Relaxed surfaces of AlLi3F6 (C2/m)

Miller indices refer to the conventional cell with roughly a = 5.0 Å, b = 8.6 Å, c = 4.7 Å, beta = 110.7°. A slab's termination, or an adsorbate's site, needn't be the most stable one. Unless it was free, the lattice is the bulk crystal's, which may come from another functional.

A (001) slab (6 Al, 36 F and 18 Li atoms), relaxed in r2SCAN with the first 26 atoms held:
60
Lattice="4.9371 0 0 0.2602 8.6964 0 0 0 27.3371" pbc="T T F"
Li 0.091 0.153 11.456
Li 2.701 1.544 11.456
Li 5.017 3.11 11.456
Li 2.69 4.501 11.456
Li 0.363 5.892 11.456
Li 2.679 7.458 11.456
F 3.289 3.053 12.527
F 1.131 4.343 12.527
F 0.951 7.401 12.527
F 3.729 8.691 12.527
F 1.1 1.84 12.652
F 3.698 6.188 12.652
Al 1.854 3.102 13.669
Al 4.453 7.451 13.669
F 0.01 0.016 14.685
F 2.608 4.364 14.685
F 2.578 1.862 14.81
F 0.419 3.152 14.81
F 0.239 6.21 14.81
F 3.018 7.5 14.81
Li 3.346 0.313 15.881
Li 1.018 1.704 15.881
Li 3.628 3.095 15.881
Li 1.007 4.661 15.881
Li 3.617 6.052 15.881
Li 1.29 7.443 15.881
Li 3.844 1.489 7.503
F 2.259 1.503 8.116
F 5.012 2.747 8.162
F 5.023 5.814 8.186
F 2.756 7.155 8.219
F 0.057 0.284 8.27
F 2.751 4.593 8.283
Li 1.021 4.27 8.399
Li 1.012 7.345 8.558
Al 3.524 5.894 9.14
Al 0.913 1.548 9.202
F 1.626 2.86 10.23
F 4.359 7.139 10.233
F 1.624 0.295 10.37
F 4.422 1.588 10.416
F 4.262 4.657 10.382
F 2.083 5.96 10.389
F 1.625 0.245 16.948
F 4.224 4.617 16.921
F 4.383 1.548 16.955
F 2.084 5.91 16.968
F 2.083 3.345 17.107
F 4.546 7.762 17.104
Al 2.795 4.656 18.135
Al 0.184 0.311 18.197
Li 2.957 7.556 18.779
Li 2.687 1.935 18.938
F 0.957 1.611 19.055
F 3.651 5.92 19.067
F 1.212 7.746 19.118
F 3.622 0.39 19.151
F 3.633 3.458 19.175
F 1.449 4.702 19.221
Li 4.802 4.716 19.834

A (001) slab (3 Al, 18 F and 9 Li atoms), relaxed in r2SCAN with the first 13 atoms held:
30
Lattice="4.9371 0 0 2.3385 4.3482 0 0 0 27.2116" pbc="T T F"
F 1.648 3.053 11.33
F 3.807 4.343 11.33
F 3.837 1.84 11.456
Al 3.083 3.102 12.472
F 4.927 0.016 13.488
F 2.36 1.862 13.613
F 4.518 3.152 13.613
Li 1.591 0.313 14.685
Li 3.919 1.704 14.685
Li 6.246 3.095 14.685
F 3.32 0.256 15.756
F 5.478 1.545 15.756
F 2.91 3.391 15.881
F 4.342 0.995 6.653
Al 4.156 1.308 8.235
F 3.334 2.682 8.85
F 3.26 0.177 9.171
F 5.576 1.561 9.171
Li 2.189 1.547 10.205
Li 4.877 3.153 10.205
Li 4.646 0.488 11.701
Al 4.774 0.274 17.064
F 1.281 0.322 18.019
F 4.011 1.549 17.959
F 6.385 3.373 18.019
Li 3.171 2.954 19.25
Li 2.832 0.317 19.326
Li 5.655 2.004 19.326
F 2.249 1.755 20.097
F 4.665 3.199 20.097

A (11-1) slab (3 Al, 18 F and 9 Li atoms), relaxed in r2SCAN with the first 10 atoms held:
30
Lattice="4.9371 0 0 -1.6716 5.2355 0 0 0 24.6308" pbc="T T F"
F 0.494 4.831 10.706
Li 3.185 1.285 11.14
F -0.023 0.349 11.663
F 3.953 3.018 11.877
Li 0.576 2.028 12.315
Al -0.26 4.646 12.315
F 2.135 1.038 12.754
F 1.175 3.708 12.967
Li 2.903 2.771 13.491
F -1.014 4.461 13.925
F 3.284 2.468 7.048
Li -0.596 3.905 7.475
F 1.001 3.229 8.007
F 1.689 0.617 8.148
Al 2.416 2.264 8.542
F 3.141 3.92 9.053
Li 1.395 4.739 9.053
F 3.803 1.297 9.309
Li 0.553 0.479 9.723
F 1.637 2.108 10.188
F -0.486 1.948 14.443
Li 0.598 3.578 14.907
F 2.285 2.759 15.321
F 2.948 0.136 15.578
Li 3.022 4.554 15.578
Al 3.672 1.793 16.089
F -0.538 3.44 16.483
F 0.15 0.827 16.624
Li 1.747 0.152 17.156
F 2.805 1.589 17.583

A (010) slab (3 Al, 18 F and 9 Li atoms), relaxed in r2SCAN with the first 10 atoms held:
30
Lattice="4.7804 0 0 -1.9149 4.6897 0 0 0 25.5891" pbc="T T F"
Li 1.433 2.345 11.268
F 3.028 1.271 11.537
F -0.163 3.418 11.537
Li 2.39 0 12.795
F 0.539 1.368 12.795
Al -0.957 2.345 12.795
F 2.326 3.322 12.795
F 3.028 1.271 14.052
F -0.163 3.418 14.052
Li 1.433 2.345 14.321
Li 2.39 0 7.228
F 0.806 1.002 7.303
F 2.06 3.688 7.303
Li 1.433 2.345 8.456
Al 0 0 8.577
F 3.283 1.007 8.578
F -0.417 3.682 8.578
F 0.805 1.073 9.813
F 2.061 3.617 9.813
Li 2.39 0 10.11
Li 2.39 0 15.479
F 0.805 1.073 15.776
F 2.061 3.617 15.776
Al 0 0 17.012
F 3.283 1.007 17.011
F -0.417 3.682 17.011
Li 1.433 2.345 17.133
F 0.806 1.002 18.286
F 2.06 3.688 18.286
Li 2.39 0 18.361
